Relaxed surfaces of CaTa2O6 (Pm-3)

Miller indices refer to the conventional cell with roughly a = 7.9 Å. A slab's termination, or an adsorbate's site, needn't be the most stable one. Unless it was free, the lattice is the bulk crystal's, which may come from another functional.

A (201) slab (12 Ca, 72 O and 24 Ta atoms), relaxed in r2SCAN+rVV10 with the first 40 atoms held:
108
Lattice="7.7611 0 0 0 17.3544 0 0 0 25.4326" pbc="T T F"
O 2.142 6.175 10.981
O 5.619 6.175 10.981
Ca 0 1.735 11.183
Ca 3.881 10.413 11.183
O 2.142 14.65 11.385
O 5.619 14.65 11.385
O 0 16.375 11.769
O 3.881 8.204 11.958
O 1.714 11.967 11.96
O 6.047 11.967 11.96
Ta 1.946 16.494 12.048
Ta 5.815 16.494 12.048
O 0 7.517 12.13
Ta 1.946 7.812 12.058
Ta 5.815 7.812 12.058
O 2.252 3.702 12.166
O 5.509 3.702 12.166
O 3.881 16.65 12.421
O 1.682 1.007 12.64
O 6.08 1.007 12.64
Ca 3.881 5.206 12.918
Ca 0 13.884 12.918
O 1.682 9.406 13.197
O 6.08 9.406 13.197
O 3.881 11.117 13.415
O 0 2.895 13.706
O 2.252 6.71 13.67
O 5.509 6.71 13.67
Ta 1.946 2.601 13.778
Ta 5.815 2.601 13.778
Ta 1.946 11.273 13.789
Ta 5.815 11.273 13.789
O 3.881 2.209 13.878
O 1.714 15.8 13.876
O 6.047 15.8 13.876
O 0 11.392 14.068
O 2.142 13.117 14.452
O 5.619 13.117 14.452
Ca 3.881 0 14.654
Ca 0 8.677 14.654
O 3.002 2.095 7.494
O 4.752 0 7.62
O 6.09 7.928 7.732
Ca 3.751 4.244 7.771
O 1.618 7.916 7.788
O 0.2 0.625 8.032
Ca 7.712 6.419 8.041
Ca 7.721 12.295 8.04
O 7.741 10.013 8.107
O 5.906 4.911 8.439
O 1.699 4.88 8.485
Ta 6.094 0.71 8.597
Ta 1.99 1.096 8.619
O 3.862 9.627 8.568
Ta 1.874 9.494 8.668
Ta 5.846 9.48 8.658
O 5.701 14.108 8.663
O 2.22 14.187 8.682
O 1.873 11.503 8.96
O 5.865 11.465 9.021
Ca 4.008 15.52 8.969
O 5.944 2.354 9.427
O 1.612 2.381 9.829
O 2.494 17.145 9.909
O 3.82 4.135 9.992
O 5.83 17.031 10.08
Ta 5.769 4.426 10.247
O 0.019 13.148 10.196
Ta 2.018 13.111 10.163
Ta 5.78 13.081 10.206
Ta 1.858 4.445 10.312
O 5.94 9.012 10.445
O 1.812 9.047 10.463
O 3.889 12.638 10.461
O 7.693 4.196 10.589
O 2.213 4.213 14.823
O 5.545 4.215 14.821
O 0 6.426 15.271
O 1.862 1.372 15.406
O 5.896 1.381 15.416
O 0.004 14.411 15.425
Ta 1.952 5.914 15.65
Ta 5.806 5.914 15.647
O 3.881 15.226 15.564
Ta 1.883 14.714 15.725
Ta 5.889 14.725 15.721
O 2.168 10.688 15.846
O 5.597 10.686 15.841
O 3.879 6.225 15.879
Ca 3.888 12.483 16.145
O 1.835 8.063 16.392
O 5.927 8.062 16.393
O 1.465 16.309 16.931
O 6.297 16.317 16.931
Ta 1.999 0.716 17.125
Ta 5.754 0.723 17.132
O 2.231 13.559 17.072
O 5.539 13.564 17.067
O 3.877 0.616 17.311
O 1.524 5.238 17.277
O 6.235 5.24 17.276
Ta 1.97 9.59 17.256
Ta 5.793 9.589 17.254
O 0 9.787 17.695
O 3.882 9.696 17.89
Ca 7.757 3.782 18.011
O 1.3 1.868 18.293
O 6.441 1.877 18.306

A (100) slab (12 Ca, 72 O and 24 Ta atoms), relaxed in r2SCAN+rVV10 with the first 42 atoms held:
108
Lattice="7.7611 0 0 0 7.7611 0 0 0 38.3034" pbc="T T F"
Ca 0 0 15.271
O 1.714 2.142 15.271
O 6.047 2.142 15.271
Ca 3.881 3.881 15.271
O 1.714 5.619 15.271
O 6.047 5.619 15.271
O 2.142 0 16.986
O 5.619 0 16.986
O 3.881 2.252 16.953
O 3.881 5.509 16.953
Ta 1.946 1.946 17.217
Ta 5.815 1.946 17.217
Ta 1.946 5.815 17.217
Ta 5.815 5.815 17.217
O 0 1.714 17.413
O 0 6.047 17.413
O 1.682 3.881 17.523
O 6.08 3.881 17.523
Ca 3.881 0 19.152
O 2.252 1.682 19.152
O 5.509 1.682 19.152
Ca 0 3.881 19.152
O 2.252 6.08 19.152
O 5.509 6.08 19.152
O 1.682 3.881 20.78
O 6.08 3.881 20.78
O 0 1.714 20.89
O 0 6.047 20.89
Ta 1.946 1.946 21.086
Ta 5.815 1.946 21.086
Ta 1.946 5.815 21.086
Ta 5.815 5.815 21.086
O 2.142 0 21.318
O 5.619 0 21.318
O 3.881 2.252 21.351
O 3.881 5.509 21.351
Ca 0 0 23.032
O 1.714 2.142 23.032
O 6.047 2.142 23.032
Ca 3.881 3.881 23.032
O 1.714 5.619 23.032
O 6.047 5.619 23.032
O 5.697 2.455 7.443
O 2.064 5.306 7.443
Ca 3.881 3.881 7.899
O 1.787 0.04 8.962
O 5.974 7.721 8.962
O 3.806 1.862 9.148
Ta 5.848 1.885 9.128
Ta 1.913 5.876 9.128
O 3.955 5.899 9.148
Ta 1.933 1.844 9.623
O 7.757 2.102 9.608
O 2.033 3.79 9.573
O 5.728 3.971 9.573
O 0.004 5.659 9.608
Ta 5.829 5.918 9.623
Ca 0 3.881 11.146
O 2.177 1.562 11.411
O 5.553 1.689 11.352
O 2.208 6.072 11.352
O 5.584 6.199 11.411
Ca 3.881 0 11.645
O 1.595 3.851 12.95
O 6.166 3.91 12.95
O 0.002 1.595 13.212
Ta 5.828 1.956 13.223
Ta 1.934 5.805 13.223
O 7.76 6.166 13.212
Ta 1.917 1.953 13.396
Ta 5.844 5.808 13.396
O 2.235 0.001 13.528
O 3.866 2.287 13.53
O 3.895 5.474 13.53
O 5.526 7.76 13.528
O 3.876 2.289 24.739
O 3.885 5.472 24.739
O 5.533 0.015 24.809
O 2.229 7.746 24.809
Ta 5.842 1.95 24.908
Ta 1.919 5.812 24.908
O 7.746 1.601 25.113
Ta 1.936 1.972 25.082
Ta 5.825 5.789 25.082
O 0.015 6.16 25.113
O 1.589 3.9 25.345
O 6.172 3.861 25.345
Ca 3.881 0 26.656
O 5.404 1.72 26.889
O 2.358 6.041 26.889
O 2.2 1.681 26.951
O 5.562 6.08 26.951
Ca 0 3.881 27.175
O 7.674 1.89 28.671
Ta 5.715 1.952 28.673
O 1.815 3.879 28.726
O 5.946 3.882 28.726
Ta 2.046 5.81 28.673
O 0.087 5.871 28.671
O 5.791 0.083 29.161
Ta 1.981 1.963 29.167
Ta 5.78 5.798 29.167
O 1.97 7.678 29.161
O 3.912 2.042 29.338
O 3.849 5.719 29.338
Ca 0 0 30.427
O 1.391 1.822 30.848
O 6.371 5.939 30.848

A (110) slab (12 Ca, 72 O and 24 Ta atoms), relaxed in r2SCAN+rVV10 with the first 45 atoms held:
108
Lattice="7.7611 0 0 0 10.9759 0 0 0 31.1814" pbc="T T F"
O 2.252 3.933 12.655
O 5.509 3.933 12.655
O 1.714 9.461 12.695
O 6.047 9.461 12.695
O 2.142 1.212 12.998
O 5.619 1.212 12.998
O 1.682 6.64 13.059
O 6.08 6.64 13.059
O 3.881 8.195 13.807
O 0 2.727 13.908
Ca 0 0 14.21
Ta 1.946 2.752 14.21
Ta 5.815 2.752 14.21
Ca 0 5.488 14.21
Ta 1.946 8.224 14.21
Ta 5.815 8.224 14.21
O 0 8.249 14.513
O 3.881 2.781 14.614
O 1.682 4.336 15.362
O 6.08 4.336 15.362
O 2.142 9.764 15.423
O 5.619 9.764 15.423
O 1.714 1.515 15.725
O 6.047 1.515 15.725
O 2.252 7.043 15.765
O 5.509 7.043 15.765
O 3.881 5.085 16.917
Ta 1.946 5.488 16.946
Ta 5.815 5.488 16.946
O 0 10.673 16.937
Ta 1.946 0 16.962
Ta 5.815 0 16.962
O 3.881 0.403 16.992
Ca 3.881 2.744 16.954
O 0 5.79 16.971
Ca 3.881 8.232 16.954
O 2.252 9.421 18.143
O 5.509 9.421 18.143
O 1.714 3.973 18.183
O 6.047 3.973 18.183
O 1.682 1.152 18.547
O 6.08 1.152 18.547
O 2.142 6.7 18.486
O 5.619 6.7 18.486
O 3.881 2.707 19.295
O 1.67 1.28 7.681
O 6.091 1.28 7.681
O 1.681 6.651 7.768
O 6.08 6.651 7.768
O 3.881 2.971 8.426
O 0 8.665 8.356
Ca 0 10.93 8.383
O 0 3.176 8.632
Ta 1.995 2.645 8.795
Ta 5.766 2.645 8.795
Ca 0 5.413 8.768
Ta 1.91 8.087 8.797
Ta 5.851 8.087 8.797
O 3.881 8.376 8.774
O 2.001 4.504 9.821
O 5.76 4.504 9.821
O 1.752 9.995 9.783
O 6.009 9.995 9.783
O 2.157 1.7 10.385
O 5.605 1.7 10.385
O 1.814 7.248 10.438
O 5.948 7.248 10.438
O 3.881 10.696 11.447
Ta 1.899 10.907 11.426
Ta 5.862 10.907 11.426
O 0 5.294 11.48
Ta 1.965 5.437 11.473
Ta 5.796 5.437 11.473
O 3.881 5.902 11.491
Ca 3.881 8.229 11.468
O 0 0.308 11.614
Ca 3.881 2.437 11.754
Ca 0 5.192 19.477
O 0 8.327 19.482
Ca 0 10.758 19.453
Ta 1.955 2.654 19.739
Ta 5.807 2.654 19.739
Ta 1.966 8.169 19.735
Ta 5.795 8.169 19.735
O 0 2.817 19.936
O 3.881 8.367 20.058
O 2.021 4.457 20.727
O 5.74 4.457 20.727
O 1.766 9.991 20.744
O 5.995 9.991 20.744
O 2.154 1.767 21.386
O 5.607 1.767 21.386
O 1.851 7.226 21.36
O 5.91 7.226 21.36
Ta 1.944 5.351 22.339
Ta 5.817 5.351 22.339
Ta 1.901 10.852 22.379
Ta 5.86 10.852 22.379
O 0 5.54 22.485
Ca 3.881 8.199 22.509
O 3.881 5.969 22.606
O 0 0.289 22.659
O 3.881 0.353 22.734
Ca 3.881 2.634 22.831
O 2.15 9.408 23.396
O 5.611 9.408 23.396
O 2.227 4.003 23.488
O 5.534 4.003 23.488

A (111) slab (20 Ca, 120 O and 40 Ta atoms), relaxed in r2SCAN+rVV10 with the first 68 atoms held:
180
Lattice="10.9759 0 0 5.4879 9.5054 0 0 0 37.452" pbc="T T F"
O 9.824 5.206 14.276
O 12.531 5.905 14.276
O 10.573 7.9 14.276
O 3.973 0.894 14.492
O 8.215 2.994 14.492
O 4.276 5.617 14.492
Ta 0 0 15.355
Ta 8.24 4.757 15.369
Ta 13.712 4.757 15.369
Ta 10.976 9.496 15.369
O 12.128 3.877 16.156
O 8.269 6.57 16.156
O 12.531 8.564 16.156
O 5.79 1.594 16.472
O 10.673 1.574 16.499
O 3.973 3.694 16.472
O 6.7 4.218 16.472
O 15.252 8.456 16.499
O 7.003 8.98 16.499
O 9.421 4.109 16.815
O 13.682 6.104 16.815
O 9.824 8.797 16.815
Ta 5.488 3.168 17.616
Ta 10.976 3.178 17.603
Ta 8.24 7.917 17.603
Ta 13.712 7.917 17.603
O 8.249 0.175 18.479
O 1.515 2.274 18.479
O 6.7 7.056 18.479
Ca 0 0 18.726
Ca 5.488 0 18.726
Ca 2.744 4.753 18.726
Ca 8.232 4.753 18.726
O 11.379 4.774 18.695
O 9.421 6.769 18.695
O 12.128 7.468 18.695
O 4.336 2.038 18.757
O 7.043 2.736 18.757
O 5.085 4.731 18.757
O 9.764 2.449 18.973
O 14.949 7.231 18.973
O 8.215 9.331 18.973
Ta 2.752 1.589 19.85
Ta 8.224 1.589 19.85
Ta 5.488 6.328 19.85
Ta 10.976 6.337 19.836
O 6.64 0.708 20.637
O 2.781 3.401 20.637
O 7.043 5.396 20.637
O 9.461 0.525 20.953
O 1.212 1.049 20.953
O 9.764 5.288 20.98
O 12.491 5.812 20.98
O 5.79 7.931 20.953
O 10.673 7.911 20.98
O 3.933 0.941 21.296
O 8.195 2.936 21.296
O 4.336 5.629 21.296
Ta 0 0 22.097
Ta 5.488 0.009 22.083
Ta 2.752 4.748 22.083
Ta 8.224 4.748 22.083
O 12.188 3.888 22.96
O 8.249 6.512 22.96
O 12.491 8.611 22.96
O 5.891 1.606 23.176
O 3.933 3.6 23.176
O 6.64 4.299 23.176
O 3.109 4.637 7.175
O 0.268 0.159 7.416
O 7.583 4.478 7.462
Ca 5.297 4.664 7.646
O 5.692 6.778 8.039
O 11.522 5.538 8.208
O 4.159 0.904 8.395
Ca 1.943 1.366 8.43
Ta 13.153 4.904 8.711
Ta 5.591 8.443 8.722
Ta 8.214 4.853 9.098
Ca 8.523 1.262 9.435
O 12.424 3.306 9.474
O 14.845 8.598 9.524
O 9.406 3.504 9.626
O 4.105 4.117 9.608
O 8.749 6.593 9.579
O 7.233 8.856 9.612
O 12.183 8.982 9.579
O 6.378 2.2 9.727
Ta 5.182 0.655 9.849
O 13.41 6.397 9.937
Ca 11.011 6.884 9.862
O 10.818 1.315 10.031
O 6.711 4.699 10.133
O 9.822 8.694 10.662
Ta 10.975 2.946 10.841
Ta 5.316 3.506 10.873
Ta 13.662 7.997 10.98
Ta 8.115 7.867 11.092
O 4.257 1.844 11.355
O 8.204 0.38 11.582
O 11.07 5.027 11.641
O 6.466 7.011 11.594
O 12.098 7.544 12.036
O 12.352 2.557 12.123
O 9.644 2.615 12.246
O 4.949 4.697 12.273
O 14.839 7.398 12.329
O 6.657 2.71 12.363
O 9.149 6.852 12.361
O 7.943 9.321 12.368
Ta 8.069 1.681 13.036
Ta 2.7 1.609 13.142
Ta 10.932 6.283 13.098
Ta 5.478 6.384 13.135
O 6.809 0.542 14.011
O 3.067 3.333 13.989
O 6.97 5.457 13.991
O 9.538 0.572 14.169
O 5.901 7.97 14.193
O 1.294 1.164 14.34
Ca 10.768 2.982 14.263
Ca 8.286 8.011 14.329
Ca 13.652 8.035 14.261
Ca 5.473 3.383 14.352
Ca 8.177 1.494 23.123
Ca 10.991 6.122 23.1
O 15.17 8.341 23.112
Ca 2.812 1.471 23.191
Ca 5.696 6.524 23.189
O 10.562 1.536 23.259
O 6.926 8.933 23.283
O 9.655 8.963 23.441
O 9.494 4.048 23.461
O 13.396 6.173 23.463
Ta 10.986 3.121 24.317
Ta 13.764 7.897 24.31
Ta 5.532 3.222 24.354
Ta 8.395 7.824 24.416
O 8.521 0.184 25.084
O 1.625 2.107 25.123
O 7.315 2.653 25.091
O 9.807 6.795 25.089
O 11.515 4.809 25.179
O 6.82 6.891 25.206
O 4.111 6.948 25.329
O 4.366 1.961 25.416
O 5.394 4.478 25.811
O 9.998 2.495 25.858
O 8.26 9.126 25.87
O 12.206 7.662 26.097
Ta 8.349 1.639 26.36
Ta 2.801 1.508 26.472
Ta 11.148 5.999 26.579
Ta 5.489 6.56 26.611
O 6.642 0.812 26.79
O 9.753 4.806 27.319
O 5.646 8.19 27.421
O 3.053 3.109 27.515
Ca 5.452 2.621 27.59
Ta 11.282 8.851 27.603
O 10.086 7.305 27.725
O 9.23 0.65 27.84
O 12.358 5.389 27.844
O 7.057 6.001 27.826
O 4.281 0.524 27.873
O 1.619 0.907 27.928
O 7.715 2.913 27.873
O 4.04 6.199 27.978
Ca 7.94 8.243 28.018
Ta 8.25 4.652 28.354
Ta 10.872 1.062 28.73
Ta 3.311 4.601 28.741
Ca 14.521 8.14 29.022
O 12.305 8.601 29.057
O 4.941 3.967 29.244
O 10.771 2.727 29.413
Ca 11.166 4.841 29.806
O 8.881 5.027 29.99
O 16.196 9.346 30.036
O 13.355 4.869 30.277
